Relaxed structures: amorphous B41H40N19 at 2.139 g/cm³

A learned potential made each cell by melting and quenching, and DFT then relaxed it at 0 K.

A cell of the glass, at a fixed density (B57H55N26), relaxed in r2SCAN+rVV10:
138
Lattice="9.299 0 0 0 9.299 0 0 0 9.299" pbc="T T T"
H 1.308 1.595 0.003
H 0.495 5.404 0.101
H 1.761 8.917 0.141
N 4.801 9.275 0.067
H 1.925 4.363 0.254
H 8.464 6.182 0.254
H 3.171 6.445 0.436
N 8.149 0.179 0.459
H 6.084 4.25 0.506
H 3.377 2.248 0.596
N 5.119 4.577 0.561
H 5.203 5.593 0.57
N 7.837 6.917 0.58
H 8.356 3.327 0.656
H 5.613 7.097 0.757
H 5.168 8.727 0.834
H 9.004 0.178 1.118
H 7.381 0.42 1.08
H 6.744 2.575 1.105
H 3.129 0.794 1.163
H 1.128 2.627 1.165
H 7.249 4.856 1.157
H 5.249 1.126 1.407
B 7.891 7.215 2.117
N 3.05 0.789 2.191
N 1.199 2.711 2.192
B 4.682 4.394 2.175
B 6.548 2.477 2.263
N 1.864 5.188 2.316
H 7.581 8.36 2.338
N 0.577 0.164 2.445
N 5.461 1.405 2.379
N 3.63 3.35 2.37
B 2.304 3.792 2.362
B 7.23 4.894 2.35
B 0.468 5.558 2.416
B 2.892 6.213 2.415
B 1.013 8.028 2.448
N 0.056 6.955 2.453
N 2.423 7.634 2.511
B 3.446 8.628 2.496
B 9.104 3.188 2.573
N 8.738 4.529 2.64
N 4.268 5.815 2.608
B 1.679 1.231 2.709
N 4.821 8.284 2.653
B 3.989 1.917 2.8
N 6.126 3.875 2.785
N 6.856 6.319 2.838
N 8.068 2.107 2.971
B 5.553 0.124 3.148
B 5.244 6.847 3.098
B 8.896 0.819 3.321
H 5.945 3.901 3.789
H 7.231 6.28 3.791
H 1.831 1.434 3.862
H 7.844 2.441 3.918
H 3.927 1.773 3.97
H 1.67 4.205 4.247
H 4.023 3.892 4.324
H 0.443 7.075 4.294
N 6.285 9.296 4.317
H 2.893 6.375 4.37
N 9.098 0.677 4.692
H 6.806 0.762 4.699
N 5.369 7.016 4.679
H 3.097 0.237 4.768
H 0.623 0.103 4.851
H 0.847 5.647 4.9
B 6.467 7.993 4.9
H 7.949 5.506 5.019
H 5.63 6.045 5.031
H 8.827 3.863 5.16
N 0.562 6.591 5.191
H 2.141 1.558 5.429
H 6.55 2.391 5.435
B 3.582 3.728 5.385
H 6.312 3.943 5.408
B 1.971 4.062 5.385
N 3.018 6.469 5.373
H 4.886 1.701 5.53
N 7.65 7.648 5.533
H 8.267 8.445 5.523
B 4.206 7.345 5.607
B 8.406 6.366 5.726
B 3.113 8.835 5.713
B 8.8 1.481 5.881
N 5.868 4.726 5.861
B 1.754 7.081 5.989
B 2.476 2.499 6.064
B 8.803 3.231 6.149
H 1.067 4.31 6.058
B 3.084 5.166 6.104
B 4.31 2.462 6.212
B 7.344 2.334 6.303
H 6.658 5.156 6.309
H 5.447 9.118 6.523
B 4.703 4.234 6.632
B 4.457 8.534 6.74
B 0.834 2.24 6.766
H 8.468 5.976 6.865
B 1.755 8.579 6.854
H 0.451 8.877 6.917
H 7.009 9.196 6.886
B 7.644 0.837 7.072
H 6.777 6.997 7.195
B 3.156 0.131 7.328
B 0.081 0.738 7.3
B 3.434 1.702 7.483
B 7.75 3.586 7.498
B 2.136 5.574 7.527
B 4.648 6.982 7.508
B 3.788 5.454 7.632
B 4.821 2.674 7.821
B 2.16 2.767 7.757
B 0.144 3.551 7.797
H 7.285 4.61 7.79
B 1.522 7.131 7.757
H 6.219 5.604 7.859
N 6.115 6.613 7.89
B 6.997 2.144 7.98
H 8.345 8.027 8.01
H 0.407 7.089 8.089
B 4.025 8.413 8.417
B 0.52 1.895 8.476
H 5.813 2.051 8.502
B 2.617 4.187 8.54
B 0.984 4.794 8.487
B 2.327 8.441 8.513
B 8.289 1.13 8.644
B 4.351 4.161 8.637
B 3.136 6.865 8.63
H 5.571 0.361 8.837
B 3.472 2.683 8.839
B 8.387 2.816 8.905
H 6.636 8.332 8.886
B 7.914 8.155 9.085
B 6.484 7.106 9.265

A cell of the glass, at a fixed density (B57H56N27), relaxed in r2SCAN+rVV10:
140
Lattice="9.3437 0 0 0 9.3437 0 0 0 9.3437" pbc="T T T"
N 1.687 2.172 0.001
B 4.71 7.131 0.168
B 6.178 7.876 0.167
H 1.085 0.047 0.301
H 8.072 2.047 0.625
H 3.862 2.191 0.607
B 2.838 3.033 0.569
H 0.66 3.722 0.747
B 1.898 7.108 0.698
B 6.919 2.171 0.823
B 8.167 8.676 0.764
B 1.291 1.031 0.944
B 6.315 5.135 0.852
N 6.763 8.959 0.861
B 4.391 5.651 0.965
B 3.783 0.917 1.244
N 7.622 5.947 1.211
B 6.136 0.82 1.325
H 8.35 5.155 1.267
B 2.67 5.635 1.342
B 3.517 7.118 1.387
B 6.234 3.598 1.452
H 4.917 3.45 1.647
N 0.174 3.885 1.616
H 2.709 3.186 1.762
N 2.468 0.765 1.868
N 0.162 1.279 1.933
N 8.817 8.159 1.932
B 0.995 7.707 1.989
N 4.948 0.771 2.069
H 0.706 4.592 2.118
B 5.216 4.664 2.104
B 0.035 2.648 2.393
H 2.34 5.158 2.362
B 6.888 2.648 2.545
B 7.95 6.895 2.456
B 8.82 0.219 2.597
H 2.411 1.471 2.588
H 6.065 7.788 2.597
B 2.174 8.78 2.591
N 3.48 7.885 2.659
H 1.025 6.863 2.837
H 4.292 8.486 2.804
H 8.629 6.223 3.147
H 1.225 2.83 3.349
N 8.234 2.816 3.3
N 6.704 7.382 3.292
H 3.278 7.236 3.42
N 7.872 0.425 3.638
B 5.081 1.098 3.58
H 3.485 2.408 3.645
H 8.196 3.754 3.697
B 5.086 4.93 3.749
H 0.995 5.254 3.748
H 1.995 9.185 3.667
N 6.113 2.248 3.775
N 3.827 1.575 4.101
B 7.55 1.761 4.099
H 7.706 5.097 4.153
B 5.907 6.428 4.166
B 6.939 8.742 4.201
H 0.786 8.634 4.309
N 5.564 9.276 4.419
B 1.596 2.808 4.564
B 5.617 3.45 4.564
B 6.638 4.871 4.618
B 1.69 5.247 4.731
B 2.924 0.826 4.841
N 2.552 3.952 4.766
H 8.751 6.809 4.825
N 2.592 6.477 4.923
H 0.401 3.168 4.96
B 3.942 4.18 4.951
B 3.991 6.024 4.962
N 1.704 1.468 5.12
B 4.647 8.487 5.079
N 5.098 7.036 5.291
B 2.255 7.824 5.287
N 0.851 8.454 5.322
N 3.297 8.833 5.379
H 7.67 2.092 5.522
H 9.146 5.642 5.585
B 8.928 7.661 5.643
N 7.591 8.452 5.58
H 6.656 5.21 5.842
B 0.814 0.585 5.903
N 0.614 5.107 5.88
H 4.091 5.164 5.895
H 7.679 0.035 6.004
H 9.044 0.939 6.044
B 6.633 3.857 5.991
H 4.983 1.933 6.141
B 0.268 3.658 6.13
B 5.079 3.18 6.232
H 6.955 7.968 6.198
H 5.396 6.878 6.256
B 8.083 3.028 6.413
H 2.25 3.337 6.593
H 7.154 6.385 6.605
H 0.907 5.579 6.732
H 9.059 7.239 6.742
H 4.249 3.804 6.816
H 2.75 5.096 6.87
H 2.462 0.439 7.085
H 4.895 0.582 7.067
N 1.383 3.212 7.141
H 4.34 7.785 7.181
N 1.483 0.648 7.339
H 8.243 2.297 7.326
B 4.832 1.714 7.495
H 1.42 7.503 7.492
B 6.37 3.49 7.561
H 8.536 5.379 7.643
B 7.546 6.018 7.646
H 3.717 2.039 7.756
H 1.403 3.969 7.835
H 6.498 8.277 7.788
B 3.011 5.582 7.888
B 1.476 2.01 7.996
B 3.898 7.081 7.997
H 7.047 1.223 8.07
H 1.27 9.299 8.053
H 8.608 0.067 8.186
B 2.179 7.08 8.3
B 7.422 7.65 8.26
B 6.183 5.1 8.358
B 6.224 1.973 8.506
B 4.588 5.581 8.568
H 0.153 8.022 8.59
H 4.522 0.193 8.725
N 8.608 8.522 8.691
H 3.007 0.718 8.774
H 0.749 5.112 8.95
H 8.037 3.842 9.021
B 6.875 3.626 9.145
B 1.818 5.601 9.145
B 7.16 6.356 9.201
N 3.662 0.124 9.269
B 3.278 4.61 9.338
B 3.255 8.002 9.301

A cell of the glass, at a fixed density (B58H57N27), relaxed in r2SCAN+rVV10:
142
Lattice="9.3786 0 0 0 9.3786 0 0 0 9.3786" pbc="T T T"
N 5.373 0.376 0.071
H 1.791 4.794 0.07
B 5.179 8.28 0.086
H 7.132 2.121 0.161
N 5.203 4.88 0.208
B 2.719 8.157 0.246
N 0.244 3.197 0.345
B 5.107 3.458 0.273
B 8.21 7.271 0.266
H 7.452 0.221 0.401
B 1.32 5.769 0.506
B 8.419 8.958 0.462
B 1.883 0.098 0.732
H 2.531 1.039 0.916
H 3.497 2.712 0.897
H 3.63 6.135 0.896
B 2.623 6.684 0.91
N 2.552 3.01 1.085
B 5.452 1.128 1.448
N 5.365 7.46 1.363
N 5.18 2.665 1.467
H 7.403 3.947 1.458
B 5.522 5.61 1.458
B 9.215 6.26 1.466
H 6.364 7.586 1.534
H 3.692 0.272 1.622
B 0.408 9.289 1.591
B 9.346 3.267 1.76
H 6.66 5.645 1.791
B 8.552 8.008 1.798
H 6.556 0.953 1.924
H 7.433 2.403 1.945
B 2.056 8.109 1.862
H 8.577 5.447 2.018
N 7.856 3.32 2.137
H 3.682 4.954 2.082
B 1.549 6.365 2.159
H 0.339 0.806 2.338
N 4.4 0.321 2.359
B 2.271 3.021 2.474
N 4.602 4.944 2.526
B 0.501 7.579 2.598
B 4.715 8.124 2.572
B 4.824 3.379 2.787
H 2.609 8.491 2.789
N 0.905 3.278 2.853
H 2.03 5.699 2.985
H 6.231 8.647 2.969
H 2.35 0.884 3.094
H 8.035 1.457 3.114
H 7.021 4.936 3.33
B 3.471 1.055 3.428
N 3.459 2.792 3.433
B 7.326 3.834 3.542
B 8.624 8.367 3.463
N 4.32 7.317 3.64
H 6.128 2.102 3.753
B 4.577 5.778 3.802
B 7.021 8.605 3.803
B 8.031 0.619 3.899
N 5.948 3.099 3.922
H 7.718 6.177 3.962
H 1.101 0.852 4.194
B 0.625 3.887 4.232
H 0.873 5.059 4.215
H 5.664 5.628 4.258
B 0.393 7.718 4.357
H 2.335 7.82 4.372
B 0.246 0.19 4.648
B 8.005 7.122 4.59
H 4.821 0.184 4.686
N 3.807 0.268 4.731
N 8.422 3.913 4.677
H 2.582 5.507 4.668
B 3.503 7.99 4.683
N 3.502 5.09 4.838
B 3.186 3.486 4.86
H 8.35 4.921 4.869
B 6.834 0.332 5.083
H 5.918 1.037 5.237
H 1.512 2.243 5.252
N 1.62 3.26 5.311
B 5.565 3.077 5.426
B 6.69 8.058 5.422
B 8.325 1.016 5.468
H 5.628 7.638 5.61
H 8.624 2.137 5.691
B 0.021 6.905 5.829
B 0.894 8.365 5.824
N 4.134 2.8 5.912
B 8.043 3.318 6.024
H 5.31 5.747 5.98
H 0.502 5.864 6.047
B 3.615 1.009 6.051
B 4.135 5.756 6.107
N 3.692 7.321 6.133
H 1.972 8.598 6.117
H 2.462 1.198 6.265
B 7.786 7.2 6.319
B 9.349 0.27 6.43
N 6.618 3.174 6.365
H 2.735 7.331 6.501
B 7.632 9.049 6.601
B 1.297 3.715 6.8
H 1.583 4.866 6.873
H 7.314 6.334 6.972
B 9.072 8.102 6.998
H 0.548 1.064 7.069
N 9.06 3.682 7.149
H 8.934 4.705 7.103
B 4.445 8.206 7.118
N 4.336 0.257 7.154
H 6.141 1.272 7.36
B 3.847 3.385 7.394
N 3.952 4.983 7.453
B 6.281 2.473 7.65
H 2.126 9.279 7.629
H 7.076 9.31 7.602
H 6.191 5.346 7.652
H 2.173 1.998 7.761
H 2.089 6.546 7.751
N 2.228 3.018 7.89
H 6.159 7.412 7.865
H 3.116 5.274 7.959
B 5 1.074 8.228
H 9.043 5.702 8.194
N 5.187 7.423 8.193
N 4.878 2.693 8.333
B 5.186 5.503 8.257
H 7.952 1.453 8.358
N 7.483 2.326 8.608
B 0.015 8.084 8.576
B 1.657 8.781 8.56
B 8.529 3.48 8.679
H 0.229 1.307 8.819
B 1.727 7.026 8.757
H 7.863 4.436 8.985
B 0.071 6.362 9.053
B 0.455 0.267 9.268
H 7.188 6.838 9.277
B 1.656 3.19 9.377
H 3.788 8.522 9.354

A cell of the glass, at a fixed density (B57H55N26), relaxed in r2SCAN+rVV10:
138
Lattice="9.299 0 0 0 9.299 0 0 0 9.299" pbc="T T T"
H 8.764 3.821 0.121
H 2.298 6.491 0.12
H 2.669 8.775 0.135
H 5.36 0.295 0.249
H 4.808 4.436 0.204
B 8.18 1.355 0.314
H 1.559 2.505 0.316
B 6.133 2.951 0.477
B 6.64 5.271 0.627
B 0.061 8.476 0.599
H 4.595 6.92 0.668
H 2.367 4.817 0.917
H 0.636 5.457 0.915
H 6.362 6.374 0.914
H 7.785 7.243 0.88
N 5.507 4.205 0.951
N 7.316 2.356 1.118
N 9.16 0.516 1.161
H 2.668 1.437 1.154
H 4.571 1.312 1.286
B 8.44 3.526 1.251
N 8.691 7.329 1.387
H 2.082 7.75 1.505
H 6.62 8.623 1.496
N 7.84 4.897 1.593
H 1.139 3.565 1.675
B 9.113 5.813 1.69
B 4.243 6.463 1.695
B 2.92 5.245 1.873
B 0.732 1.613 2.003
N 0.337 3.009 1.955
N 2.221 1.312 2.071
B 4.664 4.837 2.05
B 2.707 7.002 2.244
B 5.147 1.119 2.312
H 3.777 2.851 2.302
H 8.405 7.724 2.289
H 2.367 0.342 2.372
B 6.754 1.72 2.433
H 7.349 4.953 2.492
B 6.387 9.29 2.454
B 9.115 0.256 2.75
B 3.407 3.952 2.933
N 0.445 5.572 3.029
H 0.556 8.651 2.964
B 2.982 2.19 3.08
B 5.289 6.062 3.095
H 6.429 6.426 3.1
B 4.189 7.48 3.104
H 0.382 1.276 3.212
H 0.37 4.563 3.225
B 1.908 5.899 3.242
B 4.953 8.98 3.34
B 7.657 0.544 3.414
B 5.008 4.294 3.571
B 5.742 2.711 3.727
H 8.378 2.948 3.72
B 4.365 1.305 3.765
H 9.211 6.142 3.755
B 7.459 2.221 3.871
B 2.705 7.272 3.947
H 1.295 0.394 4.225
B 2.427 3.303 4.278
H 8.038 4.336 4.342
H 2.221 8.277 4.291
B 6.457 8.926 4.351
H 1.283 3.553 4.485
B 4.171 6.395 4.55
B 3.658 4.53 4.588
H 6.635 7.812 4.697
H 8.155 7.789 4.669
B 3.039 1.769 4.753
H 6.664 5.074 4.795
B 2.58 5.829 4.804
N 8.815 7.053 4.863
H 0.469 7.378 4.945
B 4.889 0.166 5.023
B 7.508 0.945 5.061
N 7.591 4.791 5.148
B 1.665 0.913 5.205
B 4.874 1.958 5.238
B 6.621 2.374 5.298
H 0.838 1.788 5.383
H 4.91 6.762 5.399
H 4.374 4.025 5.631
H 4.136 8.75 5.574
H 8.501 0.816 5.669
B 3.484 3.125 5.669
B 8.468 5.907 5.68
H 1.967 5.709 5.811
H 2.046 8.309 6.035
H 0.486 8.769 6.038
B 6.043 0.992 6.06
B 7.38 3.585 6.102
H 0.128 5.333 6.091
N 1.43 9.086 6.26
H 5.375 5.371 6.541
H 2.805 3.22 6.589
H 7.551 6.34 6.575
H 2.991 7.48 6.637
H 1.11 1.776 6.737
H 6.314 4.005 6.661
H 8.337 8.585 6.696
H 0.872 6.983 6.759
H 4.858 7.284 6.758
H 3.791 0.663 6.882
N 8.325 3.355 7.393
B 5.111 5.55 7.699
B 1.384 0.029 7.78
B 6.255 1.138 7.772
N 0.963 1.544 7.751
B 6.869 3.814 7.792
B 0.136 4.385 7.843
N 4.73 7.092 7.781
B 3.189 7.491 7.796
B 7.566 6.274 7.862
B 0.792 6.884 7.914
B 8.154 8.69 7.858
B 8.794 1.94 7.956
N 1.511 4.014 8.042
B 3.806 0.684 8.054
N 4.001 4.578 8.133
N 7.741 0.848 8.245
B 4.328 3.124 8.187
B 2.587 4.965 8.152
N 9.007 5.824 8.215
N 5.868 2.704 8.335
N 7.115 7.67 8.251
B 5.758 8.051 8.262
N 6.618 5.196 8.36
N 2.229 6.435 8.397
N 2.773 8.905 8.422
N 5.285 0.178 8.53
N 3.418 2.121 8.496
B 1.913 2.543 8.502
N 0.357 8.315 8.491
H 9.013 2.257 9.185
H 9.093 5.716 9.232

A cell of the glass, at a fixed density (B57H56N27), relaxed in r2SCAN+rVV10:
140
Lattice="9.3437 0 0 0 9.3437 0 0 0 9.3437" pbc="T T T"
N 2.309 0.36 0.004
N 6.119 2.806 0.128
H 5.945 8.253 0.202
H 3.405 7.994 0.441
B 1.078 9.098 0.399
H 6.594 3.599 0.578
N 4.696 0.792 0.775
H 7.525 1.295 0.873
H 0.141 1.895 0.94
N 3.745 5.9 0.885
B 3.145 0.847 1.044
B 5.073 2.228 0.969
N 8.282 4.206 1.049
H 5.801 5.715 0.966
N 6.661 6.27 0.953
H 2.837 2.043 1.136
B 3.817 7.258 1.237
N 1.94 3.855 1.321
N 8.997 6.639 1.368
B 6.297 7.684 1.398
H 0.598 6.285 1.462
H 3.721 5.222 1.631
B 7.942 5.604 1.597
B 8.782 7.953 1.778
N 0.096 2.092 1.933
B 3.011 3.075 1.94
N 4.482 3.082 1.915
N 7.417 8.453 1.942
N 0.658 8.897 1.913
N 4.912 7.872 2.073
B 8.563 3.328 2.177
H 4.953 3.946 2.152
H 2.501 7.429 2.184
B 4.653 0.052 2.297
B 1.106 3.218 2.325
N 3.064 0.314 2.525
B 0.214 0.805 2.726
B 2.082 8.454 2.73
H 6.789 4.097 2.849
H 7.707 5.485 2.754
B 7.075 0.106 2.877
H 0.205 3.99 2.893
H 4.962 7.452 3.014
N 5.773 0.608 3.125
H 6.775 2.48 3.116
N 2.271 2.752 3.246
N 7.371 3.313 3.151
H 3.234 5.978 3.245
H 0.157 6.326 3.331
H 6.92 7.014 3.395
N 8.312 0.528 3.622
H 1.079 0.982 3.582
B 2.542 1.338 3.601
H 5.121 5.164 3.615
H 5.576 1.049 4.017
B 2.509 5.428 4.017
B 0.737 5.639 4.08
H 0.71 8.09 4.19
H 8.16 1.297 4.292
B 2.614 3.792 4.342
N 1.729 8.126 4.264
H 8.496 9.079 4.26
H 3.955 3.649 4.357
B 6.605 6.824 4.485
H 4.2 7.875 4.455
B 7.757 3.716 4.588
B 5.501 5.54 4.7
B 1.841 6.698 4.793
N 2.861 0.943 4.935
B 9.137 4.581 4.905
H 0.392 2.163 5.132
H 0.627 6.421 5.118
B 5.024 7.276 5.064
H 0.767 0.433 5.343
B 7.353 5.393 5.282
H 8.758 7.694 5.264
B 1.876 9.291 5.385
H 6.512 9.25 5.399
B 8.971 2.992 5.492
H 7.28 1.293 5.581
B 3.912 3.266 5.587
B 7.797 7.106 5.64
B 6.396 8.11 5.633
B 3.872 1.61 5.683
B 7.38 2.462 5.707
B 2.823 5.733 5.802
B 2.269 4.08 5.994
B 5.182 4.461 6.006
H 4.747 0.91 6.124
B 4.519 6.038 6.167
H 1.997 6.574 6.245
H 8.653 0.331 6.413
B 6.102 3.137 6.452
B 0.417 4.116 6.534
H 1.195 1.756 6.579
B 3.669 4.583 6.77
B 6.815 4.67 6.82
H 0.386 7.384 6.769
B 5.263 7.521 6.824
H 0.147 5.284 6.912
N 2.024 8.918 6.888
B 7.601 6.045 7.015
H 2.679 8.143 6.952
B 8.089 3.178 7.101
B 6.982 7.557 7.172
H 5.487 2.527 7.265
H 4.244 9.306 7.257
N 8.882 0.096 7.377
H 6.279 0.99 7.417
B 0.667 8.351 7.373
B 5.921 6.095 7.511
H 3.457 1.315 7.614
N 1.326 1.844 7.596
B 1.65 3.346 7.685
B 8.431 4.824 7.7
N 4.603 8.537 7.836
B 2.406 0.784 7.904
B 0.003 1.335 8.134
B 7.631 8.811 8.074
H 2.943 6.463 8.228
N 6.575 0.624 8.328
B 3.185 3.964 8.278
H 3.817 8.089 8.301
N 8.359 2.436 8.45
H 5.442 5.817 8.54
H 5.705 3.152 8.586
H 0.781 3.879 8.594
H 3.84 3.09 8.744
N 0.843 7.908 8.831
H 1.688 7.33 8.865
B 3.115 5.541 8.973
B 5.404 9.285 8.979
B 8.564 3.917 9.057
H 0.08 7.28 9.106
B 7.189 1.749 9.161
H 1.466 5.465 9.155
H 8.001 8.52 9.163
H 0.147 0.71 9.293
B 1.869 4.297 9.288
H 6.894 6.342 9.298

A cell of the glass, at a fixed density (B57H55N26), relaxed in r2SCAN+rVV10:
138
Lattice="9.299 0 0 0 9.299 0 0 0 9.299" pbc="T T T"
H 3.345 9.094 0.13
B 1.491 2.423 0.373
H 2.047 4.793 0.441
B 3.785 8.07 0.434
N 1.272 0.937 0.476
N 0.335 3.416 0.465
H 2.168 0.521 0.737
B 3.006 5.405 0.746
B 5.428 7.936 0.674
H 8.315 8.079 0.685
H 5.889 9.024 0.723
H 8.389 2.18 0.809
N 8.15 1.199 0.98
N 6.709 3.941 1.093
B 5.823 5.167 1.149
H 3.834 1.272 1.192
B 4.954 1.641 1.182
H 7.708 4.099 1.231
H 9.176 6.901 1.242
B 2.889 7.043 1.362
B 1.07 4.024 1.506
B 4.275 4.689 1.548
B 0.242 0.676 1.596
H 3.024 3.313 1.612
N 2.097 2.918 1.71
B 6.142 6.779 1.677
H 1.859 7.64 1.673
H 4.332 3.554 1.825
H 0.134 8.81 1.757
H 6.398 3.288 1.854
H 7.132 7.139 2.164
B 4.561 7.443 2.207
B 7.194 1.337 2.409
N 5.69 1.811 2.368
B 3.435 5.882 2.409
B 0.144 6.665 2.357
B 0.903 5.199 2.583
B 5.121 5.769 2.604
B 2.194 1.954 2.785
H 7.742 4.982 2.85
B 1.929 6.663 2.771
H 7.242 0.205 2.856
N 0.914 1.213 2.934
H 0.198 7.746 3.113
N 7.979 2.324 3.167
H 7.664 3.275 3.241
H 4.86 9.29 3.162
B 8.67 5.506 3.311
N 4.684 8.325 3.443
H 1.133 0.404 3.517
N 3.371 1.768 3.482
B 4.86 2.091 3.607
H 5.577 5.491 3.635
B 2.261 5.235 3.746
B 8.613 7.153 3.832
H 7.714 7.889 3.779
B 9.188 1.974 3.906
H 4.745 4.223 4.013
H 2.952 4.307 3.998
B 0.635 4.636 4.145
H 3.198 1.1 4.234
H 6.976 4.554 4.305
B 2.273 7.214 4.4
H 5.238 1.32 4.476
N 5.103 3.411 4.51
H 6.281 6.948 4.512
H 1.382 8.253 4.516
N 0.483 3.233 4.665
B 5.593 7.892 4.666
B 3.727 8.175 4.729
H 6.859 0.226 4.757
H 9 1.128 4.775
H 1.72 0.47 4.893
H 7.481 2.195 4.911
H 1.418 2.914 5.026
B 9 5.893 4.997
B 0.545 7.428 5.048
B 6.461 3.937 5.152
B 1.413 5.869 5.173
H 4.421 3.252 5.251
H 4.653 7.35 5.37
N 6.193 9.105 5.416
N 3.734 0.047 5.641
N 7.425 2.86 5.69
B 5.007 0.735 5.757
B 2.344 0.621 5.929
H 6.076 5.894 5.902
B 8.892 3.405 5.961
H 7.613 7.163 6.044
N 2.514 2.179 6.128
H 3.746 5.61 6.122
B 2.696 6.135 6.238
H 3.494 2.344 6.334
N 6.18 4.969 6.314
B 0.05 8.246 6.354
B 8.855 5.114 6.523
N 7.888 7.878 6.713
N 5.379 1.797 6.754
H 5.306 4.775 6.801
H 2.619 7.336 6.777
B 6.883 8.994 6.824
B 1.34 5.271 6.858
B 6.853 2.267 6.963
B 1.159 9.278 7.01
N 0.251 2.518 7.099
H 1.881 4.197 7.095
B 1.732 2.712 7.17
B 9.151 1.02 7.276
N 7.634 0.939 7.405
B 7.348 4.844 7.389
H 4.77 7.434 7.425
H 6.002 8.751 7.588
B 2.064 6.652 7.759
H 9.06 2.92 7.894
B 0.381 6.222 7.95
B 4.908 1.489 8.032
N 7.043 3.443 7.959
B 8.179 7.246 8.043
B 0.906 7.917 8.01
H 3.979 0.751 8.135
H 4.524 4.529 8.277
H 3.096 1.906 8.465
N 2.437 2.7 8.526
N 7.263 6.026 8.486
B 0.69 0.195 8.591
H 3.013 3.531 8.646
B 4.697 7.164 8.568
B 8.232 0.48 8.855
H 9.215 3.991 9.049
H 0.387 5.69 9.019
B 3.139 6.639 8.974
B 6.44 3.117 9.138
B 4.519 5.37 9.121
N 7.888 8.317 9.091
N 5.488 2.049 9.224
H 7.895 5.641 9.19
B 6.022 6.373 9.267
H 6.889 8.331 9.265
